Relaxed surfaces of La3Si6N11 (P4bm)

Miller indices refer to the conventional cell with roughly a = 10.2 Å, c = 4.9 Å. A slab's termination, or an adsorbate's site, needn't be the most stable one. Unless it was free, the lattice is the bulk crystal's, which may come from another functional.

A (111) slab (18 La, 66 N and 36 Si atoms), relaxed in r2SCAN with the first 44 atoms held:
120
Lattice="11.2915 0 0 2.0832 11.0977 0 0 0 27.7128" pbc="T T F"
La 2.522 2.093 11.751
N 11.29 2.879 11.844
N 9.516 5.016 11.844
La 9.21 7.642 11.751
La 12.119 5.371 12.359
N 4.567 5.594 12.548
N 1.736 9.005 12.548
Si 6.168 6.347 12.743
Si 2.771 10.44 12.743
Si 5.96 0.261 13.002
N 4.289 0.679 13.121
N 8.146 9.639 13.121
N 10.841 0.545 13.292
N 7.14 5.005 13.292
Si 10.772 2.265 13.374
Si 8.818 4.62 13.374
N 2.829 3.833 13.72
N 10.977 7.622 13.72
N 9.171 2.925 13.785
La 5.432 3.215 13.817
La 10.849 10.294 13.817
Si 3.505 5.406 13.941
N 6.237 7.591 13.935
Si 12.647 7.996 13.941
N 4.007 10.278 13.935
N 6.982 1.109 14.043
N 2.378 6.657 14.043
Si 3.338 0.074 14.429
Si 7.376 8.816 14.429
N 11.744 2.791 14.724
N 9.514 5.479 14.724
Si 8.109 2.044 14.88
Si 2.13 2.996 15.06
Si 10.025 7.09 15.06
N 4.603 5.305 15.27
La 4.162 8.138 15.274
N 12.75 9.094 15.27
N 6.341 9.946 15.335
N 2.827 1.426 15.367
N 8.611 8.064 15.367
La 0.439 0.365 15.775
La 7.127 5.913 15.775
N 9.207 1.15 15.869
N 7.433 3.288 15.869
N 1.187 5.671 8.239
N 6.878 7.165 8.554
N 3.704 10.988 8.554
Si 2.568 1.21 8.852
Si 8.35 7.85 8.853
N 1.625 2.58 8.961
N 9.521 6.668 8.961
N 8.35 0.311 9.172
N 6.451 2.598 9.17
La 2.772 6.984 9.154
Si 1.45 4.25 9.29
Si 11.131 6.19 9.29
Si 7.897 1.867 9.414
La 10.814 0.84 9.617
La 7.422 4.924 9.617
N 4.944 5.702 9.739
N 1.911 9.357 9.739
N 3.969 1.05 9.757
Si 5.739 7.224 9.837
N 8.455 9.255 9.76
Si 3.553 9.857 9.837
N 9.108 2.873 9.901
N 4.681 8.57 9.893
N 11.2 4.608 9.961
Si 5.384 1.894 10.301
Si 9.543 10.492 10.303
N 2.55 4.69 10.614
N 11.762 7.191 10.614
Si 10.149 3.736 10.91
Si 4.243 4.761 10.991
Si 12.148 8.842 10.991
N 6.308 0.549 11.219
La 6.308 9.92 11.166
N 4.858 3.168 11.34
N 6.748 7.075 11.272
N 10.697 9.742 11.346
N 3.592 10.876 11.272
La 10.08 3.705 16.416
N 2.455 3.871 16.574
N 10.939 7.277 16.565
Si 4.091 4.584 16.772
Si 11.959 8.711 16.766
Si 5.992 9.63 17.034
N 5.012 3.191 17.242
N 6.117 7.918 17.171
N 4.342 10.103 17.193
N 10.768 9.895 17.33
Si 8.647 0.52 17.37
Si 6.699 2.885 17.361
N 7.067 1.173 17.698
La 8.752 8.501 17.8
N 0.726 2.225 17.92
N 4.299 5.829 17.947
N 8.976 5.945 17.884
N 1.934 8.667 17.941
La 3.205 1.51 17.953
Si 1.491 3.813 18.083
N 11.601 4.993 18.082
Si 10.669 6.372 18.093
N 7.093 10.405 18.076
Si 5.327 7.131 18.533
Si 3.425 9.437 18.516
N 7.308 3.82 18.644
Si 5.824 0.611 18.697
N 9.638 0.908 18.72
Si 11.27 1.055 18.835
Si 7.7 5.399 18.824
La 2.314 6.474 19.214
N 2.657 3.912 19.303
N 10.92 7.554 19.296
N 4.171 8.132 19.33
N 2.829 10.806 19.432
N 6.57 6.394 19.489
N 5.048 1.618 19.71
La 11.772 9.64 19.682
La 4.98 3.96 19.788

A (110) slab (12 La, 44 N and 24 Si atoms), relaxed in r2SCAN:
80
Lattice="4.8499 0 0 0 14.4206 0 0 0 30.0606" pbc="T T F"
La 0.141 14.203 8.042
N 3.41 12.776 8.445
N 3.086 9.323 8.67
La 0.17 10.262 8.664
N 0.765 2.106 9.079
N 0.743 4.987 9.074
N 3.223 3.63 9.2
Si 2.354 5.153 9.222
Si 2.401 2.147 9.277
N 3.173 0.742 9.62
Si 0.077 3.583 9.682
N 3.012 6.534 9.753
Si 2.601 8.262 9.879
Si 2.719 13.429 9.856
N 1.009 13.305 10.031
N 0.892 8.384 10.121
La 0.082 6.3 11.303
N 0.201 3.548 11.386
N 0.335 10.816 11.393
Si 0.267 12.468 11.369
N 3.464 13.08 11.406
N 3.397 8.582 11.479
Si 0.206 9.149 11.474
La 0.157 0.979 11.58
N 0.922 13.244 12.782
N 0.881 8.398 12.882
Si 2.621 13.469 12.94
Si 2.593 8.158 12.977
N 3.084 0.726 13.124
Si 0.175 3.633 13.08
N 3.109 6.508 13.195
N 3.366 3.617 13.644
N 0.87 2.227 13.841
N 0.878 4.994 13.867
La 0.071 10.819 14.039
Si 2.582 2.086 14.071
Si 2.585 5.144 14.085
N 3.118 12.568 14.317
N 3.115 9.062 14.357
La 0.003 7.201 14.983
La 0.003 14.411 15.078
N 3.115 1.851 15.703
N 3.118 5.358 15.743
La 0.071 3.609 16.022
Si 2.582 9.296 15.989
Si 2.585 12.355 15.976
N 0.87 9.438 16.22
N 0.878 12.204 16.193
N 3.366 10.827 16.417
N 3.084 7.936 16.937
N 3.109 13.718 16.866
Si 0.175 10.843 16.98
Si 2.593 0.947 17.083
Si 2.621 6.259 17.12
N 0.881 1.188 17.179
N 0.922 6.033 17.278
La 0.157 8.189 18.48
N 3.397 1.372 18.581
Si 0.206 1.939 18.587
N 0.335 3.606 18.668
Si 0.267 5.258 18.691
N 3.464 5.87 18.654
N 0.201 10.758 18.674
La 0.082 13.511 18.758
N 0.892 1.174 19.94
N 1.009 6.095 20.03
Si 2.601 1.051 20.181
Si 2.719 6.218 20.205
N 3.012 13.745 20.308
N 3.173 7.952 20.44
Si 0.077 10.793 20.379
Si 2.401 9.357 20.783
Si 2.354 12.363 20.839
N 3.223 10.84 20.86
N 0.765 9.316 20.982
N 0.743 12.197 20.987
N 3.086 2.112 21.391
La 0.17 3.051 21.396
N 3.41 5.566 21.615
La 0.141 6.992 22.018

A (111) slab (18 La, 66 N and 36 Si atoms), relaxed in r2SCAN with the first 43 atoms held:
120
Lattice="11.2915 0 0 2.0832 11.0977 0 0 0 27.5242" pbc="T T F"
La 12.119 5.371 11.656
N 4.567 5.594 11.844
N 1.736 9.005 11.844
Si 6.168 6.347 12.04
Si 2.771 10.44 12.04
Si 5.96 0.261 12.298
N 4.289 0.679 12.417
N 8.146 9.639 12.417
N 10.841 0.545 12.588
N 7.14 5.005 12.588
Si 10.772 2.265 12.67
Si 8.818 4.62 12.67
N 2.829 3.833 13.016
N 10.977 7.622 13.016
N 9.171 2.925 13.081
La 5.432 3.215 13.113
La 10.849 10.294 13.113
Si 3.505 5.406 13.237
N 6.237 7.591 13.231
Si 12.647 7.996 13.237
N 4.007 10.278 13.231
N 6.982 1.109 13.339
N 2.378 6.657 13.339
Si 3.338 0.074 13.725
Si 7.376 8.816 13.725
N 11.744 2.791 14.02
N 9.514 5.479 14.02
Si 8.109 2.044 14.176
Si 2.13 2.996 14.356
Si 10.025 7.09 14.356
N 4.603 5.305 14.566
La 4.162 8.138 14.57
N 12.75 9.094 14.566
N 6.341 9.946 14.632
N 2.827 1.426 14.663
N 8.611 8.064 14.663
La 0.439 0.365 15.072
La 7.127 5.913 15.072
N 9.207 1.15 15.165
N 7.433 3.288 15.165
La 10.036 3.643 15.68
N 2.483 3.866 15.869
N 10.945 7.276 15.869
N 6.715 7.179 7.856
N 3.69 10.825 7.856
Si 2.549 1.004 8.253
N 1.589 2.403 8.318
N 9.342 6.667 8.318
Si 8.144 7.869 8.253
N 8.297 0.289 8.514
N 6.419 2.552 8.514
Si 7.886 1.859 8.724
La 10.77 0.712 8.835
La 7.291 4.904 8.835
Si 1.523 3.913 8.944
Si 10.814 6.323 8.944
N 11.287 4.68 9.023
N 3.956 0.981 9.124
N 9.131 2.892 9.1
N 5.006 5.499 9.06
Si 5.525 7.126 9.131
N 8.381 9.256 9.124
N 13.016 9.454 9.06
Si 3.419 9.664 9.131
N 4.553 8.462 9.36
Si 5.367 1.837 9.654
Si 9.483 10.485 9.654
Si 10.146 3.734 10.126
N 2.548 4.525 10.063
N 11.605 7.219 10.063
Si 4.27 4.699 10.328
Si 12.093 8.878 10.328
N 6.697 7.057 10.548
La 6.179 9.812 10.506
N 3.567 10.829 10.548
N 6.304 0.547 10.554
N 4.836 3.093 10.713
N 10.619 9.731 10.713
N 11.279 2.887 11.11
N 9.523 5.004 11.11
La 2.531 2.012 11.186
La 9.131 7.665 11.186
Si 4.073 4.627 16.061
Si 11.986 8.698 16.061
Si 5.957 9.628 16.343
N 6.099 7.911 16.495
N 4.296 10.083 16.495
N 5.054 3.291 16.604
N 10.854 9.909 16.604
Si 8.636 0.511 16.657
Si 6.7 2.845 16.657
N 7.063 1.176 17.037
La 3.371 1.494 17.202
N 0.806 2.133 17.176
N 4.181 5.871 17.227
N 8.933 5.947 17.176
N 1.937 8.575 17.227
La 8.777 8.586 17.202
N 11.546 4.896 17.334
Si 1.487 3.755 17.351
Si 10.652 6.318 17.351
N 6.972 10.47 17.388
Si 5.253 7.126 17.816
Si 3.369 9.397 17.816
N 9.61 1.112 18.024
N 7.47 3.691 18.024
Si 11.278 1.035 18.116
Si 7.702 5.344 18.116
Si 5.999 0.293 18.241
La 2.217 6.524 18.516
N 2.626 3.83 18.606
N 10.937 7.423 18.606
N 6.442 6.204 18.719
N 4.152 8.13 18.671
N 2.682 10.736 18.719
N 5.423 1.68 19.093
La 4.861 4.013 19.068
La 11.528 9.586 19.068
N 9.339 10.569 19.093
La 7.818 1.802 19.521

A (001) slab (18 La, 66 N and 36 Si atoms), relaxed in r2SCAN with the first 52 atoms held:
120
Lattice="10.1969 0 0 0 10.1969 0 0 0 30.2542" pbc="T T F"
La 0 0 12.67
La 6.944 1.846 12.734
La 1.846 3.252 12.734
La 5.098 5.098 12.67
La 8.351 6.944 12.734
La 3.252 8.351 12.734
Si 3.909 1.19 12.884
Si 9.007 3.909 12.884
Si 1.19 6.288 12.884
Si 6.288 9.007 12.884
N 5.098 0 13.007
N 0 5.098 13.007
N 2.376 0.759 13.551
N 9.438 2.376 13.551
N 4.34 2.723 13.551
N 7.474 4.34 13.551
N 2.723 5.857 13.551
N 5.857 7.474 13.551
N 0.759 7.821 13.551
N 7.821 9.438 13.551
Si 2.136 0.799 15.262
Si 9.398 2.136 15.262
Si 4.3 2.963 15.262
Si 7.234 4.3 15.262
Si 2.963 5.897 15.262
Si 5.897 7.234 15.262
Si 0.799 8.061 15.262
Si 8.061 9.398 15.262
N 8.382 0.815 15.777
N 0.815 1.815 15.777
N 5.913 3.284 15.777
N 3.284 4.284 15.777
N 6.913 5.913 15.777
N 4.284 6.913 15.777
N 9.382 8.382 15.777
N 1.815 9.382 15.777
N 3.531 1.567 16.055
N 8.63 3.531 16.055
N 1.567 6.665 16.055
N 6.665 8.63 16.055
La 0 0 17.52
La 5.098 5.098 17.52
La 6.944 1.846 17.584
La 1.846 3.252 17.584
La 8.351 6.944 17.584
La 3.252 8.351 17.584
Si 3.909 1.19 17.734
Si 9.007 3.909 17.734
Si 1.19 6.288 17.734
Si 6.288 9.007 17.734
N 5.098 0 17.857
N 0 5.098 17.857
N 0.025 5.074 7.943
N 5.11 10.185 7.935
La 5.219 5.263 8.047
La 10.032 10.077 8.047
Si 8.958 4.046 8.328
Si 1.053 6.337 8.328
Si 4.009 1.09 8.375
Si 6.221 9.074 8.388
N 9.514 2.481 8.646
N 2.618 5.781 8.646
N 2.343 0.835 8.658
N 4.264 2.755 8.658
N 7.384 4.399 8.668
N 5.854 7.454 8.672
N 0.699 7.911 8.668
N 7.841 9.441 8.672
La 1.75 3.348 8.76
Si 2.129 0.778 10.395
Si 9.346 2.126 10.372
Si 4.32 2.969 10.395
Si 7.195 4.293 10.41
Si 2.972 5.95 10.372
Si 5.935 7.208 10.4
Si 0.806 8.1 10.41
Si 8.087 9.361 10.4
N 0.832 1.903 10.798
N 3.196 4.267 10.798
N 8.44 0.78 10.893
N 5.877 3.316 10.939
N 6.894 5.886 10.946
N 4.318 6.856 10.893
N 9.41 8.401 10.946
N 1.782 9.418 10.939
N 3.549 1.55 11.15
N 8.627 3.543 11.15
N 1.555 6.668 11.15
N 6.653 8.642 11.16
N 2.367 0.763 18.333
N 4.336 2.731 18.333
N 7.441 4.319 18.329
N 0.78 7.854 18.329
N 9.428 2.368 18.357
N 2.731 5.867 18.357
N 5.893 7.448 18.364
N 7.847 9.402 18.364
Si 2.178 0.859 20.091
Si 9.429 2.153 20.122
Si 4.239 2.921 20.091
Si 7.214 4.259 20.078
Si 2.946 5.866 20.122
Si 5.998 7.223 20.122
Si 0.839 8.081 20.078
Si 8.072 9.297 20.122
N 8.345 0.793 20.515
N 0.854 1.829 20.453
N 5.925 3.174 20.479
N 3.269 4.245 20.453
N 7.102 5.935 20.512
N 4.305 6.95 20.515
N 9.36 8.193 20.512
N 1.925 9.371 20.479
N 3.778 1.321 20.777
N 8.669 3.598 20.803
N 1.501 6.627 20.803
N 6.489 8.806 20.829
La 9.464 5.831 21.344
La 6.421 1.28 21.584
La 3.819 8.875 21.584

A (101) slab (18 La, 66 N and 36 Si atoms), relaxed in r2SCAN with the first 50 atoms held:
120
Lattice="10.1969 0 0 0 11.2915 0 0 0 29.5461" pbc="T T F"
La 8.351 1.255 12.232
Si 9.398 7.207 12.2
N 5.913 8.465 12.172
N 8.63 8.808 12.317
Si 1.19 0.727 12.649
N 0.759 2.398 12.593
N 5.857 2.085 12.742
Si 2.136 5.999 12.774
N 0.815 7.138 12.803
La 5.098 10.852 12.967
N 8.382 6.235 13.233
N 3.531 7.034 13.161
N 0 10.997 13.271
N 2.723 0.625 13.437
Si 8.061 4.557 13.46
Si 9.007 9.87 13.671
La 1.846 9.213 13.818
N 1.815 4.764 13.932
Si 0.799 3.349 14.034
N 7.474 10.546 14.089
Si 5.897 2.603 14.39
N 9.382 3.861 14.362
La 6.944 7.943 14.422
N 6.665 4.204 14.507
Si 3.909 7.415 14.839
N 4.34 9.085 14.783
N 9.438 8.772 14.932
Si 2.963 1.395 14.964
N 4.284 2.534 14.993
La 0 6.248 15.156
N 6.913 1.631 15.423
N 1.567 2.43 15.351
N 5.098 6.393 15.461
N 2.376 7.312 15.627
Si 7.234 11.244 15.65
Si 6.288 5.266 15.861
La 3.252 4.609 16.008
N 3.284 0.16 16.122
Si 4.3 10.037 16.224
N 7.821 5.941 16.278
La 8.351 3.339 16.612
Si 9.398 9.29 16.58
N 5.913 10.548 16.552
N 8.63 10.891 16.697
Si 1.19 2.81 17.029
N 0.759 4.481 16.973
N 5.857 4.168 17.122
Si 2.136 8.082 17.154
N 0.815 9.221 17.183
La 5.098 1.644 17.346
N 8.432 6.635 7.939
Si 9.22 5.216 8.134
N 0.545 0.379 8.245
N 0.659 5.05 8.312
N 8.114 4.048 8.628
Si 0.896 10.125 8.6
Si 2.047 4.18 8.664
N 10.168 8.765 8.673
N 3.415 5.107 8.756
La 6.328 6.236 9.113
N 2.445 9.703 9.123
Si 8.92 7.759 9.188
Si 8.123 2.595 9.39
N 1.815 2.763 9.493
La 1.831 7.363 9.527
Si 0.819 1.337 9.567
N 7.386 8.253 9.755
N 9.443 1.93 10.095
N 6.664 2.078 10.11
Si 5.947 0.524 10.267
N 4.322 0.398 10.445
Si 3.833 5.343 10.427
N 4.293 6.993 10.415
N 9.574 6.737 10.517
Si 2.949 10.558 10.49
N 1.631 0.443 10.949
N 5.056 4.286 10.967
La 10.172 4.309 10.976
N 6.993 10.785 11.018
Si 7.217 9.046 11.23
N 2.335 5.183 11.276
Si 6.256 3.276 11.498
La 3.222 2.527 11.573
N 3.292 9.402 11.746
Si 4.313 7.968 11.814
N 7.833 3.788 11.921
N 10.167 1.815 17.636
N 8.369 8.324 17.581
N 3.547 9.139 17.567
Si 8.062 6.665 17.827
N 2.701 2.681 17.88
Si 9.085 0.599 18.079
N 1.821 6.819 18.265
La 1.808 11.231 18.276
Si 0.83 5.412 18.438
N 7.532 1.307 18.542
Si 5.861 4.755 18.739
N 9.395 5.947 18.707
La 7.022 9.908 18.838
N 6.667 6.287 18.862
N 9.598 10.78 19.241
Si 3.866 9.414 19.322
Si 2.855 3.519 19.402
N 4.281 4.58 19.386
N 4.282 11.138 19.356
La 10.184 8.58 19.623
N 6.916 3.763 19.837
N 1.569 4.612 19.798
Si 6.99 2.102 19.873
N 5.156 8.469 19.865
N 2.376 9.058 20.039
La 3.149 6.713 20.26
Si 6.286 7.31 20.347
Si 4.427 1.085 20.442
N 3.37 2.346 20.617
N 7.906 7.834 20.633
La 8.424 5.572 20.766
N 5.976 1.454 21.026
N 5.72 6.076 21.424
La 5.109 3.954 21.645
